Relaxed surfaces of Ta3Si2 (I-42m)

Miller indices refer to the conventional cell with roughly a = 9.9 Å, c = 5.0 Å. A slab's termination, or an adsorbate's site, needn't be the most stable one. Unless it was free, the lattice is the bulk crystal's, which may come from another functional.

A (211) slab (24 Si and 36 Ta atoms), relaxed in r2SCAN with the first 22 atoms held:
60
Lattice="7.4613 0 0 -2.4243 9.901 0 0 0 27.9026" pbc="T T F"
Ta 1.21 7.03 11.949
Si -1.24 5.953 11.958
Ta 4.644 1.225 12.054
Si -0.432 2.432 12.176
Si 0.079 9.537 12.466
Ta 0 0 12.835
Si 2.519 4.951 12.835
Ta 4.903 3.945 13.187
Ta 2.018 2.409 13.253
Ta 4.095 6.944 13.484
Ta 0.125 4.602 13.852
Ta -0.683 7.602 14.15
Ta 2.22 9.104 14.05
Si 1.71 6.58 14.485
Si 4.206 1.88 14.739
Ta 2.018 0.387 15.249
Si 4.605 9.211 15.258
Ta 3.028 4.483 15.354
Si 5.413 5.69 15.476
Si 0.887 2.894 15.766
Ta 5.845 3.258 16.135
Si 0.902 8.209 16.135
Si 4.836 0.102 7.745
Ta 5.279 2.741 7.671
Ta 2.284 1.126 7.916
Si 4.824 5.311 8.173
Si 0.322 2.771 8.616
Ta 2.826 3.721 8.755
Ta 3.87 7.845 8.784
Si -1.316 8.993 9.157
Si 1.715 6.361 9.289
Ta -0.813 6.503 9.489
Si 4.144 1.604 9.587
Ta 6.538 0.638 9.789
Ta 1.182 8.937 9.853
Ta 5.699 3.667 10.16
Ta 1.744 1.365 10.552
Ta 3.84 5.861 10.753
Ta 0.947 4.34 10.857
Si 3.341 3.307 11.202
Si 3.39 8.527 11.397
Ta 3.268 7.178 16.518
Ta 0.375 5.655 16.559
Ta 4.896 0.316 16.845
Ta -1.469 7.845 17.153
Ta 2.966 2.471 17.401
Ta 0.142 0.983 17.478
Si 0.064 9.87 17.752
Ta 4.959 4.999 17.967
Si 2.414 5.173 18.119
Si 5.366 2.485 18.557
Ta 0.312 3.638 18.633
Ta 1.342 7.772 18.597
Si 3.87 8.719 18.745
Si -0.631 6.203 19.183
Ta 3.976 0.528 19.664
Si 1.603 1.614 19.733
Ta -1.061 8.821 19.71
Ta 3.302 3.468 19.831
Ta 6.653 0.974 20.076

A (211) slab (24 Si and 36 Ta atoms), relaxed in r2SCAN with the first 24 atoms held:
60
Lattice="7.4613 0 0 -2.4243 9.901 0 0 0 28.4684" pbc="T T F"
Si 4.943 0.063 11.751
Si 5.014 5.265 12.005
Si 0.376 2.695 12.524
Ta 2.826 3.772 12.515
Ta 3.836 7.868 12.619
Si -1.24 9.075 12.742
Si 1.695 6.279 13.032
Si 4.135 1.692 13.401
Ta -0.808 6.643 13.401
Ta 6.519 0.687 13.753
Ta 1.21 9.052 13.818
Ta 5.711 3.686 14.05
Ta 1.742 1.344 14.418
Ta 3.836 5.846 14.616
Ta 0.934 4.343 14.716
Si 3.327 3.321 15.051
Si 3.398 8.523 15.305
Si -1.24 5.953 15.824
Ta 1.21 7.03 15.815
Ta 4.644 1.225 15.919
Si -0.432 2.432 16.042
Si 0.079 9.537 16.332
Ta 0 0 16.701
Si 2.519 4.951 16.701
Ta -0.868 7.237 7.933
Ta 4.455 9.327 8.194
Si 4.164 6.624 8.286
Ta 1.819 7.872 8.257
Si 6.546 2.077 8.723
Si -0.443 9.433 9.142
Ta 4.504 0.555 9.305
Ta 5.615 4.598 9.335
Si 0.415 5.797 9.564
Si 3.348 3.139 9.813
Ta 0.816 3.303 10.087
Si 3.344 8.297 10.16
Ta 2.867 5.715 10.414
Ta -1.777 7.336 10.484
Ta 7.32 0.444 10.745
Ta 0.944 7.989 11.038
Ta 5.457 2.613 11.325
Ta 2.573 1.076 11.376
Ta 1.991 2.396 17.11
Ta 4.877 3.931 17.07
Ta 4.074 6.969 17.416
Ta 0.152 4.583 17.712
Ta -0.675 7.615 18.023
Ta 2.154 9.197 18.089
Si 1.679 6.625 18.306
Ta 6.581 1.751 18.498
Si 4.042 1.867 18.606
Ta 1.841 0.338 19.126
Ta 2.974 4.476 19.137
Si 4.525 9.115 19.165
Si 5.481 5.473 19.317
Si 0.985 2.923 19.736
Ta 3.229 7.036 20.201
Si 0.877 8.26 20.206
Ta 0.56 5.545 20.265
Ta -1.528 7.638 20.618

A (110) slab (24 Si and 36 Ta atoms), relaxed in r2SCAN:
60
Lattice="7.4613 0 0 -3.2324 9.2749 0 0 0 28.9914" pbc="T T F"
Si 4.762 0.296 7.52
Si 1.917 1.969 7.518
Ta -0.394 1.14 7.956
Ta 3.941 2.498 8.949
Ta 1.383 4.199 8.86
Ta 2.05 7.322 8.859
Ta -0.494 9.033 8.946
Si -1.134 3.495 9.413
Si 4.57 8.047 9.387
Ta 4.076 5.331 9.977
Ta -0.657 6.241 9.971
Ta 5.675 0.579 10.16
Ta 0.987 1.681 10.165
Si 1.709 5.757 10.899
Si 2.612 3.472 10.985
Si 0.846 8.049 10.988
Si 3.332 1.119 11.053
Ta 4.978 2.957 11.912
Ta 0.169 3.909 11.896
Ta 3.292 7.554 11.885
Ta -1.505 8.498 11.906
Si -1.976 5.677 12.241
Si 7.101 1.01 12.385
Ta 4.633 0.264 13.093
Ta 2.03 1.99 13.088
Ta 3.03 4.936 13.058
Ta 0.419 6.603 13.067
Ta -0.809 2.353 14.496
Si 4.157 2.801 14.496
Si 0.891 4.246 14.496
Ta -2.378 6.834 14.496
Si 2.566 7.42 14.496
Si -0.818 8.871 14.496
Ta 4.633 0.264 15.898
Ta 2.03 1.99 15.903
Ta 3.03 4.936 15.934
Ta 0.419 6.603 15.925
Si 7.101 1.01 16.606
Si -1.976 5.677 16.75
Ta 4.978 2.957 17.08
Ta 0.169 3.909 17.096
Ta 3.292 7.554 17.107
Ta -1.505 8.498 17.085
Si 3.332 1.119 17.939
Si 2.612 3.472 18.006
Si 0.846 8.049 18.003
Si 1.709 5.757 18.093
Ta 5.675 0.579 18.831
Ta 0.987 1.681 18.827
Ta 4.076 5.331 19.014
Ta -0.657 6.241 19.02
Si -1.134 3.495 19.578
Si 4.57 8.047 19.604
Ta 3.941 2.498 20.043
Ta -0.494 9.033 20.046
Ta 1.383 4.199 20.132
Ta 2.05 7.322 20.132
Ta -0.394 1.14 21.035
Si 4.762 0.296 21.472
Si 1.917 1.969 21.474

A (111) slab (36 Si and 54 Ta atoms), relaxed in r2SCAN with the first 32 atoms held:
90
Lattice="11.1086 0 0 -2.1711 10.8944 0 0 0 26.9866" pbc="T T F"
Si 1.972 1.22 11.479
Si 8.127 8.723 11.479
Ta 1.395 6.131 12.11
Ta 3.198 8.328 12.11
Si 9.137 1.617 12.379
Ta 4.295 2.279 12.351
Ta 7.542 6.237 12.351
Ta 0 0 12.556
Si 5.554 0 12.556
Si -1.086 5.447 12.556
Ta 0.185 3.159 12.74
Ta 5.875 10.095 12.74
Si 6.365 3.892 12.873
Ta -0.911 8.023 13.023
Ta 0.891 10.22 13.023
Si 2.572 4.166 13.493
Si 5.355 7.557 13.493
Ta 6.95 1.574 14.124
Ta 8.752 3.771 14.124
Ta 1.988 1.681 14.365
Si 1.412 7.955 14.393
Ta 7.678 8.616 14.365
Si 4.469 0.891 14.57
Ta 3.383 6.338 14.57
Si 8.938 6.338 14.57
Ta 0.321 5.538 14.755
Ta 3.569 9.497 14.755
Si -1.36 10.229 14.887
Ta 4.643 3.466 15.037
Ta 6.445 5.663 15.037
Si -0.2 3.001 15.508
Si 5.956 10.504 15.508
Si 1.902 10.399 7.648
Si 1.082 3.583 8.271
Ta 5.327 6.593 8.347
Si 5.632 9.163 8.289
Ta 3.538 4.374 8.371
Ta 6.349 0.503 8.464
Ta 9.69 4.479 8.527
Ta 0.064 8.861 8.459
Ta 2.417 1.285 8.747
Si 8.48 2.148 8.821
Ta 8.063 8.313 8.851
Ta 3.135 8.441 8.937
Si -1.786 10.572 8.89
Ta 1.323 6.12 9.02
Si 7.55 5.846 9.491
Si 4.664 2.358 9.561
Ta -0.17 1.996 10.001
Ta 6.947 10.689 10.043
Ta -1.198 6.82 10.3
Si 3.579 6.204 10.432
Ta 1.982 10.747 10.36
Ta 5.572 4.554 10.484
Si 4.492 9.98 10.529
Si 0.033 4.519 10.552
Ta 2.488 3.769 10.716
Ta 5.741 7.743 10.7
Si 0.812 8.439 10.834
Ta 6.794 1.67 11.003
Ta 8.621 3.896 10.99
Si 6.939 3.421 16.127
Ta -0.797 7.876 16.143
Ta 1.058 10.135 16.142
Ta 2.113 4.07 16.432
Ta 5.36 8.026 16.433
Si 3.37 1.824 16.591
Ta 8.932 1.787 16.646
Si 7.808 7.233 16.59
Ta 5.887 1.097 16.823
Ta 9.013 4.907 16.823
Si 4.276 5.604 16.854
Ta 2.225 7.287 16.867
Ta 0.931 1.11 17.095
Ta 8.029 9.764 17.095
Si 0.242 5.786 17.619
Si 3.308 9.524 17.622
Ta 4.669 3.38 18.149
Ta 6.535 5.656 18.147
Ta -0.214 3.261 18.334
Si -0.629 9.627 18.337
Ta 5.695 10.463 18.333
Si 7.379 3.058 18.397
Ta 3.611 0.302 18.586
Ta 9.344 7.289 18.586
Ta 2.488 5.183 18.833
Ta 4.341 7.439 18.833
Si 9.985 0.92 18.901
Si 2.278 2.594 18.876
Si 6.838 8.154 18.878

A (321) slab (30 Si and 45 Ta atoms), relaxed in r2SCAN with the first 27 atoms held:
75
Lattice="7.4613 0 0 3.4208 13.5666 0 0 0 25.874" pbc="T T F"
Ta 2.018 2.439 10.908
Ta 7.055 10.566 10.928
Ta 7.587 4.712 10.956
Ta 0 0 11.089
Si 1.71 6.783 11.089
Si 4.605 9.524 11.199
Si 5.413 6.162 12.267
Si 8.364 8.765 12.293
Ta 3.028 4.961 12.441
Ta 9.94 10.857 12.438
Si 4.206 2.287 12.479
Ta 8.065 13.089 12.462
Ta 3.287 7.875 12.879
Ta 5.162 11.656 12.924
Si 0.887 3.52 13.228
Ta 2.018 0.963 13.337
Ta 7.863 6.402 13.317
Ta 5.971 8.675 13.365
Ta 5.845 3.963 13.497
Si 7.556 10.746 13.497
Si 10.45 13.487 13.607
Si 3.797 10.125 14.675
Si 6.747 12.728 14.702
Ta 4.903 1.253 14.846
Ta 8.873 8.924 14.85
Ta 3.028 3.486 14.87
Si 2.59 6.25 14.887
Si 4.152 0.742 7.369
Si 3.278 7.966 7.669
Ta 5.726 2.855 7.803
Ta 3.659 5.3 7.77
Ta 9.833 10.575 7.836
Si 4.497 11.942 7.901
Ta 9.896 13.517 8.177
Ta 8.374 3.733 8.259
Si 3.288 2.82 8.356
Si 7.559 9.337 8.471
Ta 7.045 12.006 8.52
Ta 1.716 0.809 8.618
Si 6.231 5.469 8.625
Ta 8.672 6.673 8.601
Ta 5.013 9.524 8.654
Si 7.025 2.175 9.907
Si 2.506 4.788 9.914
Ta 4.593 1.047 10.031
Ta 4.113 6.849 10.008
Ta 9.7 9.13 10.065
Si 9.208 11.891 10.084
Ta 4.88 3.891 10.442
Ta 6.796 7.674 10.488
Si 5.939 13.099 10.793
Ta 9.112 11.816 15.305
Ta 7.6 2.11 15.382
Si 6.857 7.415 15.631
Ta 6.23 10.364 15.715
Ta 7.918 4.888 15.756
Ta 4.353 7.869 15.808
Ta 4.359 12.643 15.781
Si 2.516 1.154 15.866
Si 5.392 4.032 16.001
Si 6.291 0.424 17.174
Ta 3.293 5.225 17.206
Ta 7.242 12.837 17.181
Ta 3.391 9.918 17.273
Si 8.315 10.157 17.31
Ta 8.892 7.492 17.351
Ta 4.167 2.151 17.469
Si 1.801 3.129 17.487
Ta 6.032 6.059 17.695
Ta 6.8 3.022 17.936
Ta 1.382 0.631 18.017
Ta 6.071 8.88 17.961
Si 5.195 11.521 18.102
Si 8.336 5.177 18.45
Si 3.898 7.523 18.383

A (101) slab (18 Si and 27 Ta atoms), relaxed in r2SCAN with the first 15 atoms held:
45
Lattice="7.4613 0 0 0.8081 7.4174 0 0 0 27.4028" pbc="T T F"
Ta 3.626 6.163 11.855
Si 0.432 2.471 12.097
Ta 6.528 4.773 12.434
Ta 0 0 12.589
Si 4.135 3.709 12.589
Ta 2.817 1.445 12.743
Si 5.766 7.256 13.081
Ta 1.75 4.481 13.323
Ta 5.72 2.219 14.035
Si 2.447 6.804 14.452
Ta 4.636 5.24 14.659
Si 3.327 2.984 14.791
Ta 0.942 1.927 14.923
Si 7.085 4.272 15.131
Ta 3.827 0.522 15.548
Ta 4.383 0.353 7.828
Si 1.942 4.044 7.848
Si 5.747 5.244 7.929
Ta 1.742 1.531 8.241
Ta 8.098 6.362 8.169
Ta 4.309 3.024 8.383
Si 6.594 1.399 8.611
Ta 3.369 5.978 8.95
Ta 7.301 3.729 9.477
Si 3.17 0.825 10.171
Ta 6.259 6.697 10.244
Si 4.952 4.482 10.358
Ta 2.532 3.38 10.517
Si 1.225 5.723 10.711
Ta 5.437 2.014 11.044
Ta 2.015 4.694 16.274
Si 6.304 0.961 16.468
Ta 4.946 3.293 16.794
Si 2.517 2.228 16.999
Ta 6.699 5.918 17.15
Ta 1.22 0.007 17.155
Si 4.174 5.783 17.41
Ta 7.651 2.97 17.82
Ta 4.104 0.742 18.39
Si 0.965 5.278 18.905
Ta 3.165 3.681 18.959
Ta 6.889 0.381 19.143
Si 1.748 1.499 19.414
Si 5.512 2.72 19.394
Ta 3.066 6.435 19.646

A (001) slab (30 Si and 45 Ta atoms), relaxed in r2SCAN with the first 30 atoms held:
75
Lattice="9.9641 0 0 0 9.9641 0 0 0 26.0348" pbc="T T F"
Si 4.982 0 11.218
Si 0 4.982 11.218
Ta 4.982 4.982 11.218
Si 1.551 1.551 12.361
Ta 4.176 2.167 12.433
Ta 2.167 4.176 12.433
Ta 7.797 5.788 12.433
Ta 5.788 7.797 12.433
Si 8.413 8.413 12.361
Ta 7.149 0.806 12.459
Ta 9.159 2.815 12.459
Si 6.533 3.431 12.531
Si 3.431 6.533 12.531
Ta 0.806 7.149 12.459
Ta 2.815 9.159 12.459
Ta 0 0 13.674
Si 4.982 0 13.674
Si 0 4.982 13.674
Si 3.431 3.431 14.817
Si 6.533 6.533 14.817
Ta 2.815 0.806 14.889
Ta 5.788 2.167 14.914
Ta 0.806 2.815 14.889
Ta 7.797 4.176 14.914
Ta 2.167 5.788 14.914
Ta 9.159 7.149 14.889
Ta 4.176 7.797 14.914
Ta 7.149 9.159 14.889
Si 8.413 1.551 14.987
Si 1.551 8.413 14.987
Si 1.68 1.68 7.391
Si 8.284 8.284 7.391
Si 6.646 3.318 7.468
Si 3.318 6.646 7.468
Ta 7.243 0.723 7.713
Ta 4.243 2.225 7.715
Ta 9.241 2.721 7.713
Ta 2.225 4.243 7.715
Ta 7.739 5.721 7.715
Ta 0.723 7.243 7.713
Ta 5.721 7.739 7.715
Ta 2.721 9.241 7.713
Ta 0 0 8.493
Si 4.982 0 8.622
Si 0 4.982 8.622
Si 3.449 3.449 9.933
Si 6.515 6.515 9.933
Ta 2.861 0.811 9.987
Ta 5.801 2.125 10.018
Ta 0.811 2.861 9.987
Ta 7.839 4.163 10.018
Ta 2.125 5.801 10.018
Ta 9.154 7.103 9.987
Ta 4.163 7.839 10.018
Ta 7.103 9.154 9.987
Si 8.476 1.488 10.093
Si 1.488 8.476 10.093
Si 4.982 0 16.146
Si 0 4.982 16.146
Ta 4.982 4.982 16.355
Si 1.624 1.624 17.145
Si 8.34 8.34 17.145
Ta 4.281 2.198 17.279
Ta 2.198 4.281 17.279
Ta 7.766 5.683 17.279
Ta 5.683 7.766 17.279
Ta 7.208 0.729 17.36
Ta 9.236 2.756 17.36
Si 6.656 3.308 17.388
Si 3.308 6.656 17.388
Ta 0.729 7.208 17.36
Ta 2.756 9.236 17.36
Ta 0 0 18.356
Si 4.982 0 18.585
Si 0 4.982 18.585

A (112) slab (30 Si and 45 Ta atoms), relaxed in r2SCAN with the first 28 atoms held:
75
Lattice="7.4613 0 0 0 14.0914 0 0 0 26.6827" pbc="T T F"
Si 1.639 0 11.401
Ta 2.009 5.625 11.454
Ta 2.009 8.467 11.454
Ta 6.653 7.046 11.759
Ta 3.827 1.421 12.087
Ta 3.827 12.67 12.087
Si 4.15 7.046 12.277
Ta 4.912 4.486 12.438
Ta 4.912 9.606 12.438
Si 6.277 2.193 12.838
Si 6.277 11.898 12.838
Si 2.519 3.523 12.918
Si 2.519 10.569 12.918
Ta 0.134 4.486 13.374
Ta 0.134 9.606 13.374
Si 0.831 7.046 13.72
Ta 1.201 1.421 13.773
Ta 1.201 12.67 13.773
Ta 5.845 0 14.077
Ta 3.019 5.625 14.406
Ta 3.019 8.467 14.406
Si 3.342 0 14.595
Ta 4.103 2.56 14.757
Ta 4.103 11.531 14.757
Si 1.71 3.523 15.237
Si 5.469 4.852 15.156
Si 5.469 9.239 15.156
Si 1.71 10.569 15.237
Ta 5.54 1.417 7.762
Ta 5.54 12.675 7.762
Si 4.122 3.555 8.061
Ta 6.535 4.364 8.097
Ta 6.535 9.728 8.097
Si 4.122 10.536 8.061
Si 0.506 2.278 8.205
Si 0.506 11.813 8.205
Ta 1.817 4.529 8.861
Ta 1.817 9.563 8.861
Ta 2.873 1.468 9.118
Si 2.46 7.046 9.114
Ta 2.873 12.623 9.118
Ta 0.096 0 9.278
Ta 4.637 5.607 9.784
Ta 4.637 8.484 9.784
Si 4.978 0 10.01
Ta 5.708 2.575 10.123
Ta 5.708 11.516 10.123
Si 3.356 3.524 10.589
Si 7.093 4.866 10.556
Si 7.093 9.225 10.556
Si 3.356 10.567 10.589
Ta 0.974 2.56 11.044
Ta 0.974 11.531 11.044
Ta 6.819 2.565 15.684
Ta 6.819 11.526 15.684
Si 0.146 0 15.972
Ta 0.405 5.58 16.132
Ta 0.405 8.511 16.132
Ta 4.965 7.046 16.481
Ta 2.259 1.502 16.82
Si 2.459 7.046 16.841
Ta 2.259 12.589 16.82
Ta 3.302 4.556 16.943
Ta 3.302 9.536 16.943
Si 4.681 2.36 17.49
Si 4.681 11.731 17.49
Si 0.927 3.559 17.77
Si 0.927 10.532 17.77
Ta 6.028 4.619 17.873
Ta 6.028 9.472 17.873
Ta 6.994 1.393 18.195
Ta 6.994 12.698 18.195
Si 6.765 7.046 18.315
Ta 4.17 0 18.377
Si 1.718 0 19
